Relaxed surfaces of Hf3SrS6 (C2/m)

Miller indices refer to the conventional cell with roughly a = 6.2 Å, b = 10.8 Å, c = 7.3 Å, beta = 106.5°. A slab's termination, or an adsorbate's site, needn't be the most stable one. Unless it was free, the lattice is the bulk crystal's, which may come from another functional.

A (001) slab (12 Hf, 24 S and 4 Sr atoms), relaxed in r2SCAN+rVV10:
40
Lattice="6.2267 0 0 0.0012 10.7843 0 0 0 29.5145" pbc="T T F"
Sr 5.689 0.9 8.022
S 1.622 0.902 9.681
S 4.64 2.751 9.713
S 1.558 4.494 9.734
S 1.559 8.1 9.736
S 4.641 9.84 9.715
S 4.668 6.299 9.752
Hf 3.602 0.904 11.243
Hf 0.525 2.705 11.209
Hf 3.631 4.511 11.214
Hf 0.531 6.299 11.171
Hf 3.627 8.085 11.22
Hf 0.526 9.885 11.215
S 5.721 0.885 12.698
S 2.565 2.714 12.726
S 5.721 4.523 12.708
S 2.588 6.274 12.724
S 5.687 8.085 12.712
S 2.605 9.909 12.731
Sr 4.68 2.699 14.755
Sr 1.541 8.097 14.759
S 3.616 0.887 16.783
S 0.534 2.711 16.802
S 3.633 4.522 16.791
S 0.5 6.273 16.806
S 3.656 8.082 16.789
S 0.5 9.911 16.817
Hf 5.695 0.911 18.3
Hf 2.595 2.711 18.294
Hf 5.69 4.497 18.343
Hf 2.59 6.285 18.3
Hf 5.696 8.091 18.305
Hf 2.619 9.892 18.271
S 1.58 0.956 19.799
S 4.663 2.696 19.778
S 1.554 4.497 19.762
S 4.663 6.302 19.781
S 1.581 8.045 19.802
S 4.599 9.894 19.833
Sr 0.532 9.896 21.493

A (001) slab (6 Hf, 12 S and 2 Sr atoms), relaxed in r2SCAN+rVV10 with the first 7 atoms held:
20
Lattice="6.2261 0 0 3.1131 5.3927 0 0 0 27.4847" pbc="T T F"
Hf 1.033 0 11.229
Hf 4.146 1.795 11.229
Hf 7.259 3.598 11.229
S 5.211 0 12.727
S 2.057 1.821 12.727
S 5.17 3.572 12.727
Sr 3.106 0 14.757
Sr 5.186 0 7.911
S 3.065 0 9.708
S 6.244 1.835 9.707
S 3.131 3.557 9.707
S 1.011 0 16.81
S 4.155 1.816 16.81
S 7.269 3.577 16.81
Hf 5.18 0 18.337
Hf 2.071 1.796 18.337
Hf 5.184 3.596 18.337
S 3.107 0 19.771
S 6.22 1.798 19.77
S 3.107 3.595 19.77

A (131) slab (12 Hf, 24 S and 4 Sr atoms), relaxed in r2SCAN+rVV10:
40
Lattice="8.9417 0 0 4.3314 9.8762 0 0 0 23.7642" pbc="T T F"
S 9.356 2.797 7.386
S 10.816 6.029 7.474
S 12.27 9.331 7.574
Sr 3.277 3.447 7.922
S 4.839 0.836 7.951
S 6.24 4.113 7.972
S 7.714 7.416 8
Hf 7.212 1.757 8.139
Hf 8.598 5.079 8.132
Hf 10.051 8.316 8.149
Sr 4.162 8.957 10.392
S 7.381 1.697 10.541
S 8.822 4.953 10.507
S 10.237 8.238 10.547
Hf 4.908 0.798 10.632
S 5.43 6.398 10.602
Hf 7.782 7.364 10.635
S 6.91 9.764 10.581
S 3.967 3.167 10.662
Hf 6.354 4.079 10.655
S 5.238 0.637 13.102
Hf 4.298 3.005 13.132
Hf 5.755 6.316 13.129
Hf 7.183 9.6 13.11
S 1.824 2.107 13.224
S 6.627 3.916 13.183
S 3.3 5.442 13.217
S 8.107 7.282 13.162
S 4.715 8.727 13.257
Sr 9.375 4.723 13.372
Hf 1.993 2.046 15.625
Hf 3.486 5.364 15.615
Hf 4.939 8.601 15.632
Sr 5.928 0.357 15.842
S 4.367 2.968 15.813
S 5.822 6.264 15.765
S 7.297 9.567 15.792
S 10.208 4.349 16.19
S 11.662 7.651 16.29
S 8.791 1.006 16.378

A (10-1) slab (12 Hf, 24 S and 4 Sr atoms), relaxed in r2SCAN+rVV10:
40
Lattice="8.1851 0 0 0 10.7854 0 0 0 23.7701" pbc="T T F"
S 6.555 3.612 7.409
S 6.555 7.174 7.409
S 6.501 0 7.599
Sr 4.213 5.393 7.932
S 1.711 0 7.984
S 1.761 3.601 7.972
S 1.761 7.185 7.972
Hf 8.144 1.79 8.144
Hf 8.144 5.393 8.122
Hf 8.144 8.996 8.144
Sr 5.611 0 10.407
S 7.936 1.831 10.542
S 7.911 5.393 10.5
S 7.936 8.955 10.542
Hf 1.652 0 10.615
S 3.412 1.84 10.589
S 3.412 8.945 10.589
Hf 1.642 3.614 10.654
S 3.465 5.393 10.682
Hf 1.642 7.171 10.654
S 1.265 0 13.088
Hf 3.089 1.778 13.116
Hf 3.089 9.007 13.116
S 1.319 3.552 13.181
S 4.98 3.562 13.229
Hf 3.079 5.393 13.155
S 1.319 7.233 13.181
S 4.98 7.223 13.229
S 5.005 0 13.27
Sr 7.305 5.393 13.363
Hf 4.772 0 15.648
Hf 4.772 3.603 15.626
Hf 4.772 7.183 15.626
Sr 0.518 0 15.838
S 2.97 1.792 15.798
S 3.02 5.393 15.786
S 2.97 8.993 15.798
S 6.415 5.393 16.172
S 6.361 1.781 16.362
S 6.361 9.004 16.362

A (130) slab (24 Hf, 48 S and 8 Sr atoms), relaxed in r2SCAN+rVV10:
80
Lattice="10.7843 0 0 3.6024 14.2669 0 0 0 27.7204" pbc="T T F"
S 2.739 7.487 7.607
Sr 13.483 10.754 7.957
S 9.95 6.315 8.099
S 11.719 13.04 8.236
S 4.485 13 8.275
S 6.212 6.015 8.374
S 8.088 12.898 8.434
Hf 11.689 7.531 9.322
Hf 8.121 7.273 9.371
Hf 4.479 7.49 9.401
Hf 9.905 0.05 9.498
Hf 6.273 14.25 9.52
Hf 9.9 14.217 9.499
S 0.913 1.711 10.004
S 4.496 1.69 9.958
S 8.072 1.728 9.974
S 6.307 9.036 9.954
S 9.883 9.076 10.014
S 2.707 9.217 10.3
Sr 6.248 4.002 10.646
Sr 8.075 11.142 10.834
S 11.75 6.256 11.384
S 4.433 6.249 11.506
S 8.118 6.203 11.529
S 13.481 13.222 11.615
S 6.254 13.224 11.696
S 9.936 13.217 11.687
Hf 0.878 0.696 12.44
Hf 8.096 0.687 12.449
Hf 6.26 7.888 12.428
Hf 9.969 7.879 12.397
Hf 4.501 0.68 12.451
Hf 2.661 7.916 12.473
S 2.727 2.347 13.031
S 9.848 2.362 13.049
S 6.291 2.374 13.085
S 11.622 9.574 13.136
S 4.545 9.533 13.158
S 8.104 9.487 13.169
Sr 11.684 4.499 13.684
Sr 13.485 11.584 14.036
S 2.763 6.509 14.584
S 9.84 6.549 14.562
S 6.281 6.596 14.551
S 8.094 13.709 14.635
S 4.537 13.721 14.671
S 11.658 13.736 14.69
Hf 11.724 8.166 15.248
Hf 2.687 1.129 15.272
Hf 6.282 1.136 15.27
Hf 9.905 1.119 15.281
Hf 4.416 8.203 15.323
Hf 8.125 8.195 15.293
S 4.449 2.866 16.033
S 8.132 2.858 16.024
S 0.904 2.86 16.105
S 9.952 9.834 16.215
S 6.267 9.88 16.191
S 2.635 9.827 16.337
Sr 6.311 4.941 16.887
Sr 8.137 12.081 17.074
S 11.678 6.866 17.42
S 2.711 0.087 17.746
S 9.87 0.105 17.717
S 4.502 7.007 17.706
S 6.287 0.125 17.762
S 8.078 7.047 17.766
Hf 0.878 1.766 18.222
Hf 8.113 1.833 18.2
Hf 4.485 1.866 18.222
Hf 9.906 8.592 18.319
Hf 6.264 8.81 18.35
Hf 2.696 8.552 18.398
S 6.298 3.184 19.286
S 8.174 10.068 19.346
S 9.9 3.083 19.445
S 2.666 3.043 19.484
S 4.435 9.768 19.621
Sr 11.686 5.329 19.764
S 11.646 8.596 20.113
